Relaxed structures: Al0.5625Ga0.4375As0.9375P0.0625/In0.625Al0.3125Ga0.0625P on In0.4375Al0.5625P(001)

Each layer is strained to the substrate's lattice, and an alloy is one quasirandom cell.

Bulk Al0.5625Ga0.4375As0.9375P0.0625, strained in its (001) plane (9 Al, 15 As, 7 Ga and 1 P atoms), relaxed in r2SCAN+rVV10:
32
Lattice="7.9875 0 0 0 7.9875 0 0 0 11.2911" pbc="T T T"
Al 0.001 0 0.698
Ga 3.992 0 0.706
Ga 3.998 3.995 0.697
Al 7.981 3.994 0.689
As 1.994 0.003 2.116
As 5.994 0.001 2.116
As 1.994 3.991 2.117
As 5.993 3.993 2.117
Al 2.001 1.989 3.544
Al 5.989 1.995 3.53
Ga 2 5.998 3.535
Al 5.989 5.993 3.525
As 4.002 1.991 4.955
As 7.981 1.988 4.954
As 4.002 5.995 4.952
As 7.98 5.999 4.951
Al 3.995 3.995 6.357
Al 7.986 3.996 6.353
Ga 4.034 7.984 6.389
Al 7.942 7.985 6.387
As 1.996 0 7.76
P 5.989 -0.001 7.761
As 1.997 3.994 7.763
As 5.99 3.995 7.765
Al 5.991 1.952 9.135
Ga 5.988 6.035 9.138
Ga 2 1.994 9.177
Ga 1.999 5.994 9.175
As 4.004 1.991 10.574
As 7.977 1.99 10.572
As 4.001 5.998 10.576
As 7.979 5.999 10.573

Bulk In0.625Al0.3125Ga0.0625P, strained in its (001) plane (In0.625Al0.3125Ga0.0625P), relaxed in r2SCAN+rVV10:
{"group": "Pm", "cell": {"a": 7.987, "b": 7.987, "c": 11.596, "beta": 90.0}, "sites": [["Al", "1a", 0.2532, 0, 0.8181], ["Al", "1a", 0.7457, 0, 0.3079], ["Al", "1b", 0.7463, 0.5, 0.8165], ["Al", "2c", 0.5043, 0.2458, 0.0575], ["Ga", "1a", 0.7454, 0, 0.8172], ["In", "1a", 0.2556, 0, 0.3079], ["In", "1b", 0.2537, 0.5, 0.8174], ["In", "1b", 0.2563, 0.5, 0.3076], ["In", "1b", 0.7452, 0.5, 0.3076], ["In", "2c", 0.5044, 0.2454, 0.5669], ["In", "2c", 0.9949, 0.2455, 0.5677], ["In", "2c", 0.9956, 0.2451, 0.0575], ["P", "1a", 0.4991, 0, 0.703], ["P", "1a", 0.5146, 0, 0.1773], ["P", "1a", 0.9871, 0, 0.1931], ["P", "1a", 0.9994, 0, 0.7074], ["P", "1b", 0.0009, 0.5, 0.1828], ["P", "1b", 0.501, 0.5, 0.1669], ["P", "1b", 0.514, 0.5, 0.6935], ["P", "1b", 0.9864, 0.5, 0.6979], ["P", "2c", 0.2509, 0.2502, 0.4399], ["P", "2c", 0.2623, 0.2362, 0.9398], ["P", "2c", 0.7375, 0.25, 0.9302], ["P", "2c", 0.7483, 0.2363, 0.4296]]}

A superlattice of the two layers (22 Al, 23 As, 11 Ga, 15 In and 25 P atoms), relaxed in r2SCAN:
96
Lattice="7.9875 0 0 0 7.9875 0 0 0 34.332" pbc="T T T"
Ga 4.005 4.01 0.727
Al 7.976 4.011 0.713
Ga 4.008 7.972 0.671
Al 7.972 7.969 0.656
As 5.998 0 2.101
As 1.994 4.008 2.126
As 5.996 3.996 2.141
As 1.992 7.971 2.071
Al 2.001 1.977 3.509
Al 5.99 1.989 3.524
Ga 2.002 6.008 3.536
Al 5.99 6.001 3.524
As 0.002 1.984 4.934
As 3.995 1.987 4.935
As 4.003 5.999 4.946
As 7.981 6.003 4.946
Al 0 3.992 6.337
Al 3.994 3.992 6.341
Ga 4.035 0 6.374
Al 7.946 0.001 6.371
As 1.997 0 7.739
P 5.992 0.002 7.738
As 5.99 3.993 7.75
As 1.997 3.993 7.75
Al 5.992 1.946 9.115
Ga 5.99 6.043 9.119
Ga 2 1.987 9.158
Ga 1.999 6 9.156
As 4.006 1.975 10.55
As 7.977 1.973 10.549
As 4.001 6.012 10.556
As 7.98 6.012 10.556
Ga 4.001 3.991 11.934
Al 7.98 3.989 11.926
Al 0.003 0.002 11.997
Ga 3.99 0.003 12.005
As 1.994 3.976 13.334
As 5.995 3.99 13.341
As 1.994 0.008 13.435
As 5.995 0.005 13.424
Al 2.002 2.034 14.831
Al 5.989 2.034 14.8
Ga 1.999 5.946 14.784
Al 5.988 5.956 14.783
As 4.012 2.104 16.224
As 7.972 2.104 16.22
As 3.998 5.886 16.187
As 7.983 5.886 16.184
Al 4.008 4.013 17.743
Al 7.973 4.013 17.741
In 4.014 7.971 17.72
In 7.967 7.972 17.718
P 1.997 3.998 19.027
P 5.991 4.092 19.107
P 1.996 0.007 19.196
P 5.991 7.896 19.277
In 1.997 2.041 20.65
In 5.991 2.036 20.64
In 1.996 5.956 20.647
Al 5.991 5.961 20.61
P 4.113 5.976 22.042
P 7.868 5.976 22.043
P 3.996 2.003 22.175
P 7.985 2.003 22.175
In 4.033 4.031 23.643
In 7.947 4.031 23.643
In 4.033 7.942 23.65
In 7.947 7.942 23.65
P 1.996 4.108 25.11
P 5.99 3.987 25.226
P 1.996 7.878 25.158
P 5.99 7.982 25.273
In 1.995 2.026 26.548
Al 1.996 5.963 26.535
Ga 5.99 5.955 26.547
Al 5.99 2.02 26.558
P -0.001 5.894 27.854
P 3.993 5.894 27.854
P 4.105 2.092 27.969
P 7.874 2.091 27.97
Al 4.028 4.031 29.326
Al 7.95 4.031 29.326
In 4.034 7.949 29.338
In 7.943 7.949 29.34
P 1.996 4.008 30.583
P 5.989 4.122 30.717
P 1.996 0.005 30.787
P 5.987 7.877 30.923
In 2 2.06 32.212
In 5.991 2.055 32.222
In 1.999 5.945 32.226
Al 5.988 5.948 32.26
P 4.081 5.961 33.684
P 7.896 5.961 33.681
P 0.006 2.023 33.762
P 3.992 2.025 33.758
